Relaxed point defects in GeGaS (P-3m1)

Each is one defect in a periodic cell, named by the atoms that it adds and removes. Nearby atoms may have rearranged, and its site needn't be the most stable one. Unless it was free, the lattice is the bulk crystal's, which may come from another functional.

One S vacancy (Ga24Ge24S23), relaxed in r2SCAN+rVV10:
71
Lattice="0 0 10.8855 11.2483 6.4942 0 -11.2483 6.4942 0" pbc="T T T"
Ge -3.742 2.17 0.447
Ge 3.742 2.17 0.447
Ge -1.876 5.403 0.447
Ge 1.876 5.403 0.447
Ge -3.749 8.659 0.445
Ge 3.749 8.659 0.445
Ge -1.866 11.91 0.447
Ge 1.866 11.91 0.447
Ge -5.632 5.416 0.453
Ge 5.632 5.416 0.453
Ge 0 8.65 0.453
Ge 0 2.165 0.559
Ga -3.739 2.166 2.88
Ga 3.739 2.166 2.88
Ga -9.38 5.421 2.88
Ga -5.629 5.415 2.876
Ga -1.87 5.402 2.88
Ga 1.87 5.402 2.88
Ga 5.629 5.415 2.876
Ga 9.38 5.421 2.88
Ga -3.749 8.659 2.869
Ga 0 8.653 2.876
Ga 3.749 8.659 2.869
Ga 0 2.165 2.955
S -3.753 4.331 3.86
S 0 4.338 3.904
S 3.753 4.331 3.86
S -9.366 7.572 3.904
S -5.627 7.581 3.855
S -1.877 7.573 3.855
S 1.877 7.573 3.855
S 5.627 7.581 3.855
S 9.366 7.572 3.904
S -3.745 10.824 3.855
S 0 10.82 3.86
S 3.745 10.824 3.855
S -3.691 2.161 7.03
S 3.691 2.161 7.03
S -5.626 5.413 7.002
S -1.842 5.363 7.03
S 1.842 5.363 7.03
S 5.626 5.413 7.002
S -9.399 5.464 7.03
S 9.399 5.464 7.03
S -3.749 8.659 7.008
S 0 8.657 7.002
S 3.749 8.659 7.008
Ga -1.71 1.177 7.988
Ga 1.71 1.177 7.988
Ga 0 4.14 7.988
Ga -7.511 4.348 7.979
Ga -3.738 4.323 7.981
Ga 3.738 4.323 7.981
Ga 7.511 4.348 7.979
Ga -5.646 7.578 7.979
Ga -1.865 7.557 7.979
Ga 1.865 7.557 7.979
Ga 5.646 7.578 7.979
Ga 0 10.837 7.981
Ge -1.842 1.101 10.431
Ge 1.842 1.101 10.431
Ge -7.506 4.334 10.404
Ge -3.76 4.336 10.406
Ge 0 4.292 10.431
Ge 3.76 4.336 10.406
Ge 7.506 4.334 10.404
Ge -5.632 7.58 10.404
Ge -1.874 7.568 10.404
Ge 1.874 7.568 10.404
Ge 5.632 7.58 10.404
Ge 0 10.811 10.406
